Relaxed surfaces of CuTa2Te4 (P21/m)

Miller indices refer to the conventional cell with roughly a = 13.3 Å, b = 3.6 Å, c = 7.3 Å, beta = 108.1°. A slab's termination, or an adsorbate's site, needn't be the most stable one. Unless it was free, the lattice is the bulk crystal's, which may come from another functional.

A (001) slab with Ta4Te8 beyond the crystal's formula (2 Cu, 8 Ta and 16 Te atoms), relaxed in r2SCAN+rVV10:
26
Lattice="3.6407 0 0 0 13.3355 0 0 0 25.9396" pbc="T T F"
Te 0.91 0.629 7.409
Te 0.91 7.241 7.505
Te 2.731 10.675 8.027
Te 2.731 4.043 8.077
Ta 2.731 13.262 9.383
Ta 0.91 2.408 9.537
Ta 2.731 6.618 9.513
Ta 0.91 9.109 9.551
Te 0.91 4.96 10.996
Te 0.91 11.698 10.962
Te 2.731 1.675 11.493
Te 2.731 8.528 11.539
Cu 2.731 6.111 12.427
Cu 0.91 11.881 13.512
Te 0.91 2.982 14.447
Te 0.91 9.464 14.401
Te 2.731 13.032 14.943
Te 2.731 6.294 14.977
Ta 2.731 2.249 16.402
Ta 2.731 8.884 16.389
Ta 0.91 11.375 16.427
Ta 0.91 4.73 16.557
Te 0.91 0.614 17.863
Te 0.91 7.317 17.913
Te 2.731 10.751 18.435
Te 2.731 4.028 18.53

A (001) slab with Ta4Te8 beyond the crystal's formula (6 Cu, 16 Ta and 32 Te atoms), relaxed in r2SCAN+rVV10:
54
Lattice="7.2814 0 0 0 13.3355 0 0 0 27.7171" pbc="T T F"
Cu 0.911 9.56 7.8
Te 0.911 0.626 8.28
Te 4.55 0.667 8.304
Te 0.91 7.105 8.33
Te 4.551 7.245 8.365
Te 2.81 10.716 8.893
Te 6.292 10.715 8.891
Te 2.737 4.034 8.968
Te 6.364 4.034 8.968
Ta 2.718 13.282 10.275
Ta 6.384 13.282 10.273
Ta 0.909 2.386 10.435
Ta 2.752 6.619 10.398
Ta 6.349 6.62 10.398
Ta 0.91 9.054 10.449
Ta 4.551 9.068 10.44
Ta 4.552 2.409 10.452
Te 0.908 11.672 11.824
Te 4.552 11.694 11.835
Te 0.908 4.957 11.868
Te 4.553 4.961 11.908
Te 2.728 1.672 12.399
Te 6.374 1.67 12.4
Te 2.73 8.517 12.437
Te 6.371 8.517 12.438
Cu 2.712 6.104 13.325
Cu 6.39 6.108 13.334
Cu 0.892 11.884 14.383
Cu 4.57 11.888 14.392
Te 0.908 2.986 15.317
Te 4.553 2.984 15.318
Te 0.91 9.475 15.279
Te 4.551 9.475 15.28
Te 2.729 13.031 15.809
Te 6.373 13.035 15.849
Te 2.729 6.298 15.882
Te 6.373 6.32 15.893
Ta 2.73 2.247 17.265
Ta 6.372 2.271 17.282
Ta 2.73 8.924 17.277
Ta 6.372 8.938 17.268
Ta 0.932 11.373 17.319
Ta 4.529 11.373 17.319
Ta 0.898 4.71 17.444
Ta 4.563 4.711 17.442
Te 0.917 0.623 18.75
Te 4.544 0.623 18.749
Te 0.99 7.277 18.826
Te 4.472 7.277 18.824
Te 2.731 3.989 19.413
Te 6.37 4.03 19.437
Te 2.731 10.747 19.352
Te 6.371 10.887 19.387
Cu 6.371 8.432 19.917

A (001) slab with Te2 beyond the crystal's formula (8 Cu, 16 Ta and 34 Te atoms), relaxed in r2SCAN+rVV10:
58
Lattice="7.2814 0 0 0 13.3355 0 0 0 32.84" pbc="T T F"
Te 2.73 12.845 8.636
Cu 1.008 11.913 10.17
Cu 4.452 11.912 10.169
Te 0.915 2.992 10.833
Te 4.544 2.993 10.832
Te 0.896 9.449 10.888
Te 4.563 9.449 10.888
Te 6.37 13.028 11.43
Te 2.73 6.356 11.516
Te 6.37 6.354 11.524
Te 2.73 13.093 11.668
Ta 2.731 2.341 12.838
Ta 6.368 2.283 12.809
Ta 2.73 8.94 12.944
Ta 0.916 4.723 13.007
Ta 4.544 4.722 13.01
Ta 6.37 8.939 12.963
Ta 0.875 11.346 12.985
Ta 4.584 11.347 12.984
Te 0.901 0.684 14.372
Te 4.557 0.682 14.376
Te 0.913 7.284 14.455
Te 4.547 7.283 14.458
Te 2.727 4.018 14.986
Te 6.373 3.983 14.956
Te 2.732 10.839 14.98
Te 6.368 10.834 15.012
Cu 2.73 8.439 15.891
Cu 6.371 8.421 15.9
Cu 0.911 0.893 16.94
Cu 4.551 0.874 16.949
Te 0.913 11.815 17.828
Te 0.908 5.331 17.884
Te 4.554 5.296 17.854
Te 4.55 11.81 17.86
Te 2.734 2.031 18.381
Te 6.369 2.029 18.385
Te 2.724 8.631 18.464
Te 6.38 8.629 18.468
Ta 2.737 4.592 19.83
Ta 6.366 4.591 19.833
Ta 0.911 0.374 19.877
Ta 4.551 0.373 19.896
Ta 2.697 11.302 19.856
Ta 6.406 11.302 19.855
Ta 0.913 7.03 20.031
Ta 4.55 6.973 20.002
Te 4.552 9.556 21.172
Te 0.912 2.959 21.316
Te 4.551 2.958 21.324
Te 0.911 9.621 21.41
Te 2.737 6.32 22.008
Te 6.367 6.321 22.007
Te 2.718 13.2 21.952
Te 6.385 13.199 21.951
Cu 2.83 10.736 22.671
Cu 6.273 10.736 22.67
Te 4.552 9.804 24.204

A (001) slab (4 Cu, 8 Ta and 16 Te atoms), relaxed in r2SCAN+rVV10:
28
Lattice="3.6407 0 0 0 13.3355 0 0 0 29.8639" pbc="T T F"
Te 0.91 2.465 9.113
Cu 2.731 4.132 9.447
Te 0.91 9.631 9.474
Te 2.731 6.511 9.918
Te 2.731 12.927 10.01
Ta 2.731 2.22 11.305
Ta 0.91 4.711 11.374
Ta 2.731 8.974 11.483
Ta 0.91 11.408 11.58
Te 0.91 0.703 12.93
Te 0.91 7.246 12.916
Te 2.731 4.008 13.373
Te 2.731 10.82 13.559
Cu 2.731 8.379 14.38
Cu 0.91 0.934 15.484
Te 0.91 11.829 16.305
Te 0.91 5.306 16.491
Te 2.731 2.067 16.948
Te 2.731 8.611 16.934
Ta 2.731 11.24 18.283
Ta 0.91 0.34 18.381
Ta 2.731 4.603 18.49
Ta 0.91 7.093 18.559
Te 0.91 2.802 19.946
Te 0.91 9.722 19.854
Cu 0.91 5.181 20.416
Te 2.731 13.018 20.39
Te 2.731 6.848 20.751
